Relaxed point defects in SiN3Ga3C (P3m1)

Each is one defect in a periodic cell, named by the atoms that it adds and removes. Nearby atoms may have rearranged, and its site needn't be the most stable one. Unless it was free, the lattice is the bulk crystal's, which may come from another functional.

One C vacancy (C11Ga36N36Si12, charge -3, atomic moments summing to 0.5 μB), loosely relaxed in r2SCAN:
95
Lattice="0 0 10.3164 9.442 5.4513 0 0 10.9026 0" pbc="T T T"
N 0.005 5.461 1.813
N 3.157 5.464 1.813
N 6.291 5.45 1.808
N 1.577 8.175 1.809
N 4.723 8.182 1.813
N 3.154 10.905 1.808
N 6.297 10.902 1.813
N 4.731 13.631 1.813
N 7.867 13.622 1.81
N 9.44 16.347 1.831
N 1.601 2.746 1.858
N 7.87 8.179 1.863
Ga 0.014 1.818 2.478
Ga 3.144 1.827 2.493
Ga 1.581 4.542 2.497
Ga 4.725 4.546 2.496
Ga 7.879 4.551 2.483
Ga 0.002 7.271 2.495
Ga 3.152 7.277 2.496
Ga 6.313 7.276 2.489
Ga 1.56 10.005 2.478
Ga 4.722 9.997 2.494
Ga 7.875 9.977 2.489
Ga 6.297 12.716 2.495
N 0.01 1.813 4.421
N 4.72 4.538 4.426
N 1.576 4.555 4.428
N 0.003 7.272 4.424
N 3.152 7.271 4.425
N 6.294 7.26 4.424
N 1.59 9.989 4.414
N 4.729 9.991 4.424
N 7.876 10 4.426
N 3.159 12.711 4.426
N 6.295 12.715 4.424
N 7.859 15.438 4.416
Ga 1.571 2.721 5.123
Ga 0.002 5.451 5.124
Ga 3.147 5.451 5.123
Ga 6.299 5.45 5.121
Ga 1.577 8.185 5.122
Ga 4.734 8.173 5.121
Ga 7.885 8.168 5.124
Ga 0.004 10.902 5.109
Ga 3.15 10.901 5.122
Ga 6.306 10.895 5.124
Ga 4.718 13.622 5.124
Ga 7.87 13.632 5.119
N 1.586 2.731 7.022
N 6.294 5.447 7.036
N 0.002 5.451 7.04
N 3.153 5.453 7.04
N 1.579 8.17 7.04
N 4.724 8.174 7.039
N 7.871 8.173 7.024
N 0 10.865 6.998
N 3.152 10.901 7.039
N 6.298 10.896 7.042
N 4.726 13.625 7.042
N 7.864 13.614 7.036
Ga 3.123 1.824 7.769
Ga 1.571 4.522 7.765
Ga 4.725 4.542 7.756
Ga 0.001 7.262 7.754
Ga 3.153 7.269 7.759
Ga 6.324 7.273 7.773
Ga 1.556 10.008 7.765
Ga 4.72 9.991 7.756
Ga 7.879 9.96 7.775
Ga 6.293 12.71 7.76
Ga 7.881 15.449 7.758
Ga 0.008 1.781 7.981
C 3.136 1.829 9.789
C 4.707 4.54 9.785
C 1.59 4.598 9.784
C 3.154 7.289 9.786
C 6.295 7.264 9.788
C 1.553 10.017 9.783
C 4.72 9.996 9.786
C 7.886 9.978 9.79
C 6.285 12.701 9.788
C 9.439 12.731 9.784
C 7.826 15.405 9.776
Si 9.318 5.694 10.248
Si 1.38 2.708 10.281
Si 4.697 2.718 10.31
Si 0 5.448 10.303
Si 3.141 5.465 10.308
Si 6.293 5.454 10.297
Si 8.145 7.969 10.304
Si 1.564 8.211 10.306
Si 4.749 8.177 10.306
Si 3.122 10.92 10.299
Si 6.315 10.875 10.308
Si 7.859 13.63 10.304

One C vacancy (C11Ga36N36Si12, charge +1, atomic moments summing to 0.5 μB), loosely relaxed in r2SCAN:
95
Lattice="0 0 10.3164 9.442 5.4513 0 0 10.9026 0" pbc="T T T"
Si 0.004 5.447 0.003
Si 6.268 5.433 0.011
Si 3.156 5.47 0.001
Si 1.554 8.177 0.007
Si 4.694 8.183 0.007
Si 7.75 8.155 0.036
Si 3.144 10.906 0.003
Si 6.285 10.884 0.007
Si 4.74 13.623 0.002
Si 7.86 13.598 0.009
Si 9.361 16.259 0.041
N 1.549 2.71 1.728
N 6.288 5.445 1.819
N 9.427 5.447 1.818
N 3.144 5.451 1.808
N 1.566 8.182 1.812
N 4.718 8.173 1.816
N 7.861 8.163 1.812
N 3.141 10.899 1.809
N 6.297 10.891 1.813
N 9.438 10.898 1.809
N 4.72 13.624 1.809
N 7.864 13.624 1.817
Ga 3.138 1.815 2.486
Ga 1.568 4.535 2.485
Ga 4.713 4.537 2.509
Ga 7.85 4.532 2.532
Ga 3.139 7.268 2.508
Ga 6.278 7.255 2.528
Ga 9.441 7.266 2.501
Ga 1.574 9.993 2.518
Ga 4.717 9.991 2.509
Ga 7.871 9.993 2.516
Ga 6.29 12.71 2.51
Ga 9.439 12.716 2.51
N 0.01 1.824 4.42
N 3.15 1.822 4.41
N 1.579 4.54 4.41
N 4.726 4.545 4.425
N 0.004 7.267 4.428
N 3.149 7.275 4.426
N 6.305 7.272 4.447
N 1.566 10.002 4.44
N 4.722 9.998 4.426
N 7.873 9.982 4.438
N 6.303 12.717 4.427
N 7.88 4.55 4.451
Ga 0.006 0.021 5.147
Ga 1.585 2.73 5.108
Ga 6.294 5.45 5.127
Ga 0.007 5.451 5.111
Ga 3.153 5.456 5.107
Ga 1.575 8.179 5.12
Ga 4.722 8.183 5.117
Ga 7.885 8.169 5.144
Ga 3.152 10.906 5.113
Ga 6.298 10.901 5.12
Ga 4.729 13.629 5.108
Ga 7.875 13.626 5.122
N 1.622 2.751 7.035
N 0.008 5.454 7.035
N 3.166 5.468 7.029
N 6.301 5.453 7.046
N 1.579 8.187 7.043
N 4.734 8.183 7.038
N 3.158 10.903 7.035
N 6.307 10.901 7.043
N 4.745 13.632 7.029
N 7.884 13.636 7.043
N 0.009 0.035 7.098
N 7.903 8.164 7.095
Ga 4.726 4.543 7.741
Ga 7.864 4.543 7.748
Ga 1.594 4.575 7.726
Ga 0.008 7.271 7.744
Ga 3.156 7.28 7.741
Ga 6.291 7.262 7.744
Ga 1.587 9.999 7.746
Ga 4.73 9.994 7.744
Ga 7.878 10.001 7.745
Ga 3.187 12.717 7.727
Ga 6.311 12.72 7.741
Ga 0.076 1.862 7.786
C 4.712 4.536 9.78
C 1.59 4.592 9.758
C 6.245 7.243 9.777
C 3.137 7.289 9.78
C 1.549 10.026 9.78
C 4.712 9.987 9.783
C 7.885 9.956 9.779
C 3.194 12.708 9.758
C 6.305 12.695 9.781
C 9.433 12.713 9.783
C 7.822 15.409 9.781
Si 1.677 2.789 10.231

One C vacancy (C11Ga36N36Si12, charge -1, atomic moments summing to 0.5 μB), loosely relaxed in r2SCAN:
95
Lattice="0 0 10.3164 9.442 5.4513 0 0 10.9026 0" pbc="T T T"
Si 6.26 5.438 0.001
Si 4.714 8.181 0.008
Si 6.292 10.871 0.004
Si 7.844 13.607 0.001
Si 7.898 8.051 0.107
N 1.526 2.706 1.705
N 4.712 2.725 1.803
N 3.139 5.454 1.804
N 6.277 5.451 1.822
N 9.416 5.453 1.81
N 1.558 8.18 1.811
N 4.708 8.175 1.826
N 3.134 10.898 1.8
N 6.286 10.897 1.82
N 9.426 10.902 1.812
N 7.855 13.623 1.816
N 7.821 8.184 1.91
Ga 3.11 1.824 2.446
Ga 1.559 4.518 2.451
Ga 4.707 4.538 2.499
Ga 7.856 4.543 2.507
Ga 3.13 7.271 2.502
Ga 9.422 7.268 2.493
Ga 1.549 10.003 2.49
Ga 4.707 9.995 2.506
Ga 7.856 9.997 2.536
Ga 6.28 12.714 2.502
Ga 9.433 12.717 2.503
Ga 6.269 7.261 2.552
N 0.022 1.819 4.421
N 1.582 4.547 4.385
N 4.727 4.541 4.421
N 7.876 4.547 4.435
N 0.007 7.268 4.426
N 3.157 7.276 4.426
N 1.576 9.996 4.422
N 4.728 9.993 4.43
N 3.159 12.717 4.38
N 6.305 12.713 4.425
N 6.312 7.269 4.476
N 7.878 9.982 4.465
Ga 0.013 0.015 5.137
Ga 1.598 2.731 5.09
Ga 0.014 5.448 5.115
Ga 6.299 5.445 5.134
Ga 3.151 5.452 5.102
Ga 1.58 8.183 5.119
Ga 4.732 8.179 5.135
Ga 3.15 10.907 5.105
Ga 6.304 10.897 5.132
Ga 4.725 13.623 5.103
Ga 7.876 13.63 5.118
Ga 7.914 8.158 5.182
N 1.667 2.768 6.981
N 0.013 5.455 7.035
N 3.177 5.472 7.021
N 6.308 5.451 7.048
N 1.592 8.18 7.041
N 3.167 10.899 7.028
N 4.764 13.627 7.024
N 7.888 13.63 7.036
N 0.021 0.015 7.057
N 7.963 8.137 7.13
N 4.758 8.177 7.054
N 6.322 10.887 7.052
Ga 4.734 4.542 7.742
Ga 1.601 4.565 7.722
Ga 0.014 7.269 7.748
Ga 3.187 12.723 7.727
Ga 6.323 12.711 7.75
Ga 3.169 7.278 7.75
Ga 6.338 7.263 7.779
Ga 1.579 10.004 7.757
Ga 4.736 9.992 7.755
Ga 7.9 9.969 7.78
Ga 7.884 15.452 7.751
Ga 0.189 1.83 7.934
C 1.589 4.625 9.75
C 4.696 4.538 9.776
C 3.141 7.298 9.784
C 6.264 7.252 9.804
C 7.878 9.943 9.805
C 1.524 10.03 9.786
C 4.706 9.989 9.789
C 3.165 12.722 9.755
C 6.288 12.688 9.784
C 9.423 12.721 9.783
C 7.789 15.387 9.776
Si 1.519 2.774 10.125
Si 3.142 5.478 10.307
Si 9.273 5.523 10.284
Si 1.545 8.201 10.315
Si 3.119 10.914 10.301
Si 9.431 10.898 10.31
Si 4.712 13.62 10.307

One Ga vacancy (C12Ga35N36Si12, charge -3), loosely relaxed in r2SCAN:
95
Lattice="0 0 10.3164 9.442 5.4513 0 0 10.9026 0" pbc="T T T"
Si -0.001 5.45 0.006
Si 3.135 5.449 0.013
Si 6.296 5.453 0.005
Si 1.577 8.189 0.014
Si 4.73 8.169 0.014
Si 3.147 10.903 0.004
Si 6.306 10.901 0.013
Si 4.712 13.62 0.016
Si 7.865 13.64 0.014
Si 0 0.007 0.057
Si 1.566 2.723 0.055
Si 7.875 8.174 0.056
N 1.688 2.792 1.763
N 6.284 5.446 1.812
N -0.001 5.464 1.813
N 3.146 5.466 1.818
N 1.586 8.171 1.818
N 4.71 8.171 1.819
N 7.754 8.244 1.764
N 0.001 10.77 1.765
N 3.158 10.898 1.812
N 6.294 10.919 1.817
N 4.732 13.623 1.82
N 7.856 13.623 1.818
Ga 3.083 1.827 2.499
Ga 1.55 4.483 2.498
Ga 4.713 4.54 2.495
Ga 7.907 4.593 2.5
Ga 0 7.277 2.495
Ga 3.148 7.27 2.505
Ga 6.358 7.279 2.499
Ga 7.89 9.935 2.498
Ga 1.535 10.044 2.5
Ga 4.728 9.991 2.494
Ga 6.294 12.721 2.506
N 1.577 4.549 4.432
N 4.719 4.543 4.427
N -0.001 7.269 4.426
N 3.147 7.269 4.434
N 6.286 7.268 4.432
N 1.577 9.986 4.433
N 4.721 9.995 4.426
N 7.862 10.001 4.432
N 3.154 12.72 4.433
N 6.294 12.721 4.435
N 7.864 15.438 4.433
N 9.441 7.267 4.515
Ga 0 0.053 5.095
Ga 1.525 2.698 5.094
Ga 4.712 2.725 5.112
Ga -0.001 5.442 5.106
Ga 3.141 5.446 5.113
Ga 6.302 5.456 5.109
Ga 7.915 8.15 5.094
Ga 1.571 8.184 5.113
Ga 4.729 8.176 5.11
Ga 3.139 10.908 5.108
Ga 6.299 10.898 5.112
Ga 7.87 13.636 5.113
N 4.726 2.728 7.039
N 6.289 5.449 7.035
N -0.001 5.457 7.032
N 3.151 5.455 7.039
N 1.574 8.171 7.04
N 4.716 8.179 7.037
N 3.153 10.901 7.034
N 6.29 10.906 7.039
N 7.868 13.623 7.04
N 1.589 2.735 7.052
N 7.853 8.187 7.052
N 0.001 10.884 7.053
Ga 3.144 1.819 7.753
Ga 1.571 4.54 7.752
Ga 4.72 4.542 7.754
Ga 7.87 4.546 7.753
Ga 0 7.266 7.754
Ga 3.148 7.269 7.753
Ga 6.297 7.271 7.753
Ga 9.441 7.267 7.756
Ga 1.572 9.996 7.753
Ga 4.72 9.993 7.753
Ga 7.869 9.991 7.752
Ga 6.293 12.72 7.753
C 4.713 4.538 9.788
C 7.855 4.541 9.771
C 1.567 4.555 9.769
C -0.001 7.276 9.788
C 3.147 7.269 9.783
C 6.286 7.259 9.77
C 9.441 7.267 9.779
C 1.586 9.993 9.771
C 4.728 9.99 9.786
C 7.872 10.007 9.77
C 3.154 12.71 9.771
C 6.293 12.721 9.783

One Ga vacancy (C12Ga35N36Si12, charge -2, atomic moments summing to 0.7 μB), loosely relaxed in r2SCAN:
95
Lattice="0 0 10.3164 9.442 5.4513 0 0 10.9026 0" pbc="T T T"
Si 6.288 5.448 0.001
Si 0 5.46 0.003
Si 3.135 5.451 0.01
Si 1.578 8.19 0.01
Si 4.729 8.166 0.008
Si 3.155 10.898 0.003
Si 6.307 10.9 0.01
Si 4.713 13.619 0.012
Si 7.862 13.641 0.01
Si 1.566 2.722 0.062
Si 9.441 5.463 0.061
Si 7.879 8.17 0.06
N 1.681 2.787 1.78
N 6.283 5.445 1.809
N -0.001 5.466 1.811
N 3.147 5.467 1.815
N 1.586 8.171 1.816
N 4.709 8.17 1.813
N 7.767 8.238 1.78
N 0.001 10.786 1.78
N 3.159 10.896 1.811
N 6.294 10.918 1.815
N 4.734 13.62 1.817
N 7.856 13.623 1.815
Ga 3.094 1.825 2.486
Ga 1.554 4.494 2.485
Ga 4.71 4.538 2.488
Ga 7.903 4.587 2.484
Ga -0.001 7.281 2.49
Ga 3.147 7.27 2.497
Ga 6.349 7.278 2.483
Ga 7.886 9.944 2.485
Ga 1.539 10.037 2.487
Ga 4.731 9.988 2.488
Ga 6.295 12.72 2.498
N 4.718 4.542 4.422
N 1.576 4.557 4.424
N 3.146 7.268 4.426
N 6.281 7.264 4.422
N 1.584 9.985 4.425
N 4.723 9.993 4.422
N 7.864 10.009 4.424
N 3.16 12.715 4.425
N 6.293 12.72 4.428
N 9.441 12.722 4.423
N 7.857 15.436 4.423
N 9.44 7.27 4.674
Ga 1.609 2.746 5.103
Ga 4.723 2.726 5.112
Ga -0.001 5.451 5.111
Ga 3.147 5.454 5.112
Ga 6.294 5.452 5.11
Ga 1.575 8.175 5.113
Ga 4.719 8.176 5.108
Ga 7.832 8.198 5.103
Ga -0.001 10.863 5.102
Ga 3.147 10.902 5.113
Ga 6.293 10.905 5.113
Ga 7.866 13.627 5.113
N 1.58 2.729 7.04
N 4.722 2.726 7.036
N 6.289 5.449 7.033
N -0.001 5.458 7.034
N 3.148 5.452 7.036
N 1.574 8.177 7.037
N 4.719 8.176 7.032
N 7.861 8.182 7.039
N 0 10.896 7.038
N 3.152 10.899 7.035
N 6.294 10.904 7.037
N 7.867 13.628 7.036
Ga 1.568 4.545 7.756
Ga 4.718 4.541 7.755
Ga 7.866 4.546 7.756
Ga 3.148 7.269 7.753
Ga 6.293 7.266 7.756
Ga 9.44 7.268 7.769
Ga 1.574 9.997 7.758
Ga 4.723 9.989 7.755
Ga 7.871 9.996 7.758
Ga 3.147 12.716 7.758
Ga 6.293 12.72 7.754
Ga 9.441 12.722 7.755
C 0.002 1.818 9.781
C 4.707 4.535 9.785
C 7.858 4.546 9.774
C 1.564 4.551 9.774
C 3.145 7.269 9.78
C 6.293 7.258 9.773
C 1.582 9.999 9.776
C 4.733 9.986 9.784
C 7.877 10.001 9.776
C 3.149 12.708 9.775
C 6.293 12.719 9.781
C 9.44 12.735 9.785

One Si vacancy (C12Ga36N36Si11, charge -4), loosely relaxed in r2SCAN:
95
Lattice="0 0 10.3164 9.442 5.4513 0 0 10.9026 0" pbc="T T T"
Si 3.148 5.451 0.007
Si 6.295 10.903 0.008
N 1.582 2.743 1.811
N 4.717 2.723 1.819
N 0.001 5.457 1.82
N 3.147 5.451 1.83
N 6.275 5.45 1.811
N 1.586 8.16 1.81
N 4.726 8.175 1.82
N 7.86 8.196 1.812
N 3.168 10.901 1.81
N 6.295 10.903 1.831
N 7.857 13.613 1.81
N 0.002 0.001 2.026
Ga -0.001 1.774 2.44
Ga 7.906 4.566 2.438
Ga 1.536 10.015 2.438
Ga 3.13 1.807 2.485
Ga 1.571 4.538 2.498
Ga 4.726 4.543 2.498
Ga 0 7.289 2.485
Ga 3.145 7.273 2.498
Ga 6.312 7.259 2.486
Ga 4.716 9.994 2.498
Ga 7.871 9.99 2.499
Ga 6.297 12.725 2.498
N 3.148 1.818 4.421
N -0.001 1.852 4.431
N 4.713 4.539 4.429
N 7.839 4.526 4.429
N 1.573 4.553 4.429
N -0.001 7.268 4.42
N 3.155 7.263 4.429
N 6.294 7.269 4.422
N 1.602 9.977 4.43
N 4.729 9.99 4.429
N 7.867 10.004 4.43
N 6.286 12.715 4.429
Ga 0 0 5.075
Ga 1.565 2.724 5.124
Ga 4.716 2.724 5.126
Ga 6.301 5.445 5.124
Ga 0 5.457 5.126
Ga 3.147 5.451 5.13
Ga 1.576 8.185 5.123
Ga 4.725 8.175 5.126
Ga 7.876 8.176 5.125
Ga 3.141 10.897 5.123
Ga 6.294 10.903 5.13
Ga 7.866 13.637 5.123
N -0.001 0 7.015
N 1.589 2.729 7.034
N 4.729 2.73 7.045
N 0 5.442 7.045
N 3.147 5.451 7.045
N 6.283 5.463 7.034
N 1.57 8.162 7.032
N 4.712 8.182 7.045
N 7.852 8.182 7.034
N 3.158 10.914 7.032
N 6.294 10.903 7.045
N 7.873 13.613 7.033
Ga 3.145 1.816 7.766
Ga 1.572 4.528 7.778
Ga 4.732 4.549 7.777
Ga 7.884 4.552 7.821
Ga 9.439 7.249 7.821
Ga 0.001 7.271 7.766
Ga 3.135 7.276 7.778
Ga 6.295 7.268 7.766
Ga 1.555 10.003 7.82
Ga 4.707 10.001 7.778
Ga 7.867 9.981 7.778
Ga 6.306 12.727 7.777
C 7.673 4.431 9.724
C 9.439 7.495 9.723
C 1.767 9.881 9.721
C 3.144 1.814 9.788
C 4.676 4.538 9.801
C 1.59 4.582 9.801
C 3.175 7.23 9.802
C 0.002 7.271 9.787
C 6.296 7.269 9.788
C 4.764 9.989 9.801
C 7.85 10.038 9.802
C 6.269 12.684 9.801
Si 1.528 2.726 10.291
Si 4.713 2.721 10.308
Si 6.315 5.412 10.291
Si 0.001 5.464 10.309
Si 1.598 8.215 10.29
Si 4.731 8.172 10.309
Si 7.911 8.18 10.291
Si 3.125 10.862 10.29
Si 7.845 13.667 10.291

One Si vacancy (C12Ga36N36Si11, charge -3, atomic moments summing to 0.5 μB), loosely relaxed in r2SCAN:
95
Lattice="0 0 10.3164 9.442 5.4513 0 0 10.9026 0" pbc="T T T"
Si 3.138 5.456 0.008
Si 6.289 10.895 0.008
N 1.584 2.743 1.814
N 4.719 2.726 1.818
N 6.277 5.448 1.81
N 3.143 5.456 1.826
N 1.578 8.169 1.817
N 4.722 8.175 1.819
N 7.864 8.185 1.814
N 3.165 10.904 1.816
N 6.294 10.898 1.826
N 9.439 10.906 1.818
N 7.856 13.614 1.811
N 0.015 10.908 1.982
Ga 7.915 4.569 2.433
Ga 0.005 1.771 2.465
Ga 3.136 1.813 2.495
Ga 1.569 4.542 2.503
Ga 4.726 4.545 2.499
Ga 3.142 7.275 2.503
Ga 6.307 7.253 2.49
Ga 1.538 10.021 2.472
Ga 4.717 9.991 2.504
Ga 7.87 9.986 2.501
Ga 6.298 12.724 2.5
Ga 9.433 12.737 2.491
N 0 1.846 4.439
N 3.15 1.819 4.425
N 4.713 4.54 4.428
N 7.844 4.53 4.423
N 1.573 4.551 4.43
N 0 7.267 4.422
N 3.152 7.265 4.43
N 6.293 7.27 4.421
N 1.599 9.98 4.444
N 4.727 9.99 4.431
N 7.867 10.001 4.428
N 6.288 12.716 4.429
Ga 1.569 2.726 5.122
Ga 4.72 2.726 5.125
Ga 6.301 5.446 5.119
Ga 9.437 5.449 5.083
Ga 3.148 5.451 5.127
Ga 1.574 8.181 5.124
Ga 4.725 8.174 5.124
Ga 7.872 8.176 5.121
Ga 3.145 10.9 5.124
Ga 6.295 10.904 5.127
Ga 9.44 10.908 5.124
Ga 7.866 13.638 5.12
N 1.588 2.73 7.034
N 4.729 2.731 7.046
N 0 5.444 7.044
N 3.147 5.452 7.044
N 6.286 5.462 7.03
N 9.437 5.45 7.024
N 1.571 8.166 7.037
N 4.715 8.181 7.045
N 7.858 8.18 7.034
N 3.159 10.913 7.037
N 6.296 10.903 7.044
N 7.873 13.616 7.03
Ga 0.002 1.8 7.786
Ga 3.148 1.819 7.761
Ga 1.573 4.534 7.769
Ga 7.872 4.546 7.821
Ga 4.734 4.55 7.773
Ga 3.138 7.272 7.767
Ga 6.297 7.265 7.761
Ga 1.557 10.006 7.78
Ga 4.715 9.999 7.768
Ga 7.868 9.982 7.768
Ga 6.307 12.727 7.774
Ga 9.438 12.722 7.761
C 0.014 2.043 9.71
C 1.783 9.888 9.708
C 7.684 15.337 9.729
C 3.151 1.823 9.79
C 4.673 4.548 9.799
C 1.58 4.575 9.796
C 3.156 7.253 9.795
C 6.292 7.262 9.787
C 4.746 9.983 9.795
C 7.853 10.009 9.795
C 6.271 12.677 9.799
C 9.432 12.719 9.788
Si 1.56 2.735 10.309
Si 4.722 2.728 10.312
Si 6.313 5.406 10.295
Si 1.57 8.191 10.314
Si 4.728 8.169 10.315
Si 7.888 8.165 10.309
Si 3.15 10.896 10.313
Si 9.436 10.908 10.314
Si 7.836 13.665 10.296

One interstitial N atom (C12Ga36N37Si12, charge +1), loosely relaxed in r2SCAN:
97
Lattice="0 0 10.3164 9.442 5.4513 0 0 10.9026 0" pbc="T T T"
Si 3.155 5.417 0
Si 0.021 5.45 0.002
Si 4.753 8.177 0.008
Si 7.828 8.25 -0.001
Si 3.419 10.927 0.023
Si 6.375 10.934 0
Si 7.869 13.647 0.004
Si 1.628 8.003 0.115
N 9.436 5.451 1.718
N 1.576 2.722 1.796
N 4.728 2.732 1.805
N 3.151 5.448 1.812
N 0.008 5.456 1.812
N 6.28 5.465 1.804
N 4.723 8.184 1.815
N 7.854 8.2 1.806
N 3.185 10.905 1.808
N 6.316 10.922 1.811
N 7.876 13.637 1.808
N 1.584 8.134 1.884
Ga 3.151 1.835 2.499
Ga 1.576 4.543 2.506
Ga 4.72 4.543 2.511
Ga 7.856 4.549 2.48
Ga 3.182 7.249 2.544
Ga 6.296 7.277 2.509
Ga 9.436 7.282 2.466
Ga 1.576 9.998 2.47
Ga 4.76 9.99 2.517
Ga 7.878 10.007 2.516
Ga 6.297 12.734 2.509
Ga 9.423 12.708 2.535
N 3.147 1.84 4.416
N 1.57 4.555 4.427
N 4.713 4.556 4.426
N 7.849 4.554 4.395
N 6.291 7.285 4.425
N 9.433 7.299 4.386
N 1.565 10.022 4.405
N 4.735 10.006 4.427
N 7.873 10.018 4.43
N 6.292 12.74 4.427
N 9.433 12.733 4.445
N 3.158 7.279 4.452
Ga 9.402 5.49 5.041
Ga 1.568 2.738 5.109
Ga 4.721 2.745 5.119
Ga 0.003 5.465 5.13
Ga 3.143 5.457 5.126
Ga 6.282 5.47 5.108
Ga 1.573 8.185 5.092
Ga 4.728 8.194 5.131
Ga 7.861 8.201 5.108
Ga 3.169 10.93 5.075
Ga 6.305 10.926 5.117
Ga 7.863 13.647 5.119
N 1.568 2.733 7.038
N 4.718 2.746 7.04
N 0.01 5.485 7.049
N 3.132 5.478 7.043
N 6.265 5.478 7.026
N 9.352 5.517 6.959
N 1.573 8.229 7.039
N 7.848 8.218 7.027
N 3.172 10.928 7.014
N 6.302 10.934 7.034
N 7.871 13.653 7.043
N 4.714 8.2 7.05
Ga 1.521 10.098 7.446
Ga 3.147 1.836 7.745
Ga 1.571 4.557 7.747
Ga 4.701 4.563 7.738
Ga 7.82 4.564 7.723
Ga 3.144 7.292 7.747
Ga 6.29 7.289 7.741
Ga 9.412 7.318 7.733
Ga 4.749 10.011 7.737
Ga 7.872 10.029 7.74
Ga 6.293 12.742 7.745
Ga 0.005 7.304 7.751
N 1.123 10.533 9.36
C 1.583 4.536 9.781
C 4.7 4.538 9.772
C 7.753 4.552 9.76
C 3.19 7.23 9.789
C 0.019 7.29 9.794
C 6.292 7.277 9.778
C 9.361 7.367 9.768
C 4.878 9.987 9.773
C 7.901 10.042 9.773
C 3.174 12.702 9.779
C 6.311 12.737 9.781
C 2.003 9.776 9.958
Si 1.567 2.711 10.307
Si 4.738 2.74 10.312
Si 6.229 5.464 10.313
Si 9.173 5.591 10.25

One interstitial N atom (C12Ga36N37Si12, charge +3), loosely relaxed in r2SCAN:
97
Lattice="0 0 10.3164 9.442 5.4513 0 0 10.9026 0" pbc="T T T"
Si 4.778 2.759 0.01
Si 0.027 5.446 0.013
Si 3.137 5.505 0.006
Si 6.192 5.456 0.029
Si 1.538 8.167 0.016
Si 4.732 8.204 0.012
Si 7.851 8.153 0.009
Si 6.332 10.865 0.005
Si 3.331 11.011 0.001
Si 7.813 13.521 0.027
Si 8.96 16.014 0.34
N 1.592 2.729 1.785
N 4.746 2.739 1.815
N 6.275 5.45 1.828
N 0.011 5.458 1.811
N 3.139 5.478 1.809
N 1.57 8.217 1.799
N 4.734 8.181 1.811
N 7.903 8.15 1.794
N 3.159 10.915 1.789
N 6.314 10.88 1.808
N 7.857 13.608 1.827
N 9.337 16.284 1.954
Ga 0.023 1.84 2.53
Ga 3.174 1.833 2.505
Ga 1.579 4.563 2.515
Ga 4.688 4.551 2.526
Ga 0.001 7.267 2.522
Ga 3.158 7.285 2.511
Ga 6.297 7.268 2.519
Ga 1.611 9.997 2.542
Ga 4.741 9.987 2.515
Ga 7.889 9.991 2.509
Ga 6.285 12.684 2.527
Ga 7.725 15.361 2.658
N 0.018 1.82 4.439
N 3.168 1.829 4.418
N 1.585 4.551 4.425
N 4.721 4.554 4.436
N 0.009 7.274 4.435
N 3.152 7.282 4.427
N 6.305 7.272 4.433
N 1.586 10.007 4.447
N 4.733 9.998 4.426
N 7.883 9.992 4.425
N 6.305 12.712 4.437
N 7.838 4.524 4.518
Ga 1.609 2.743 5.095
Ga 4.745 2.74 5.118
Ga 9.43 5.445 5.091
Ga 0.012 5.451 5.116
Ga 3.153 5.464 5.12
Ga 1.582 8.17 5.11
Ga 4.729 8.186 5.116
Ga 7.868 8.186 5.105
Ga 3.182 10.924 5.098
Ga 6.309 10.898 5.12
Ga 6.268 5.47 5.155
Ga 7.871 13.595 5.155
N 1.62 2.747 7.034
N 4.756 2.746 7.037
N 9.435 5.449 7.036
N 0.017 5.457 7.04
N 3.161 5.474 7.041
N 4.735 8.188 7.04
N 7.873 8.182 7.05
N 3.187 10.933 7.037
N 6.318 10.902 7.041
N 6.297 5.464 7.067
N 1.579 8.182 7.055
N 7.88 13.621 7.067
Ga 0.03 1.842 7.54
Ga 1.607 10.012 7.545
Ga 3.203 1.85 7.734
Ga 1.595 4.575 7.735
Ga 4.72 4.554 7.746
Ga 0 7.264 7.746
Ga 3.169 7.281 7.739
Ga 6.292 7.27 7.745
Ga 4.756 9.996 7.736
Ga 7.889 10.009 7.738
Ga 6.302 12.712 7.746
Ga 7.849 15.432 7.714
C 0.323 1.779 9.721
C 1.669 10.325 9.727
N 0.687 0.43 9.757
C 3.255 1.88 9.765
C 1.602 4.6 9.771
C 4.684 4.572 9.782
C 6.301 7.249 9.783
C 3.14 7.342 9.774
C 4.777 9.992 9.772
C 7.925 9.955 9.774
C 6.292 12.667 9.782
C 9.426 12.731 9.785
C 7.662 15.314 9.759
Si 1.764 2.84 10.311
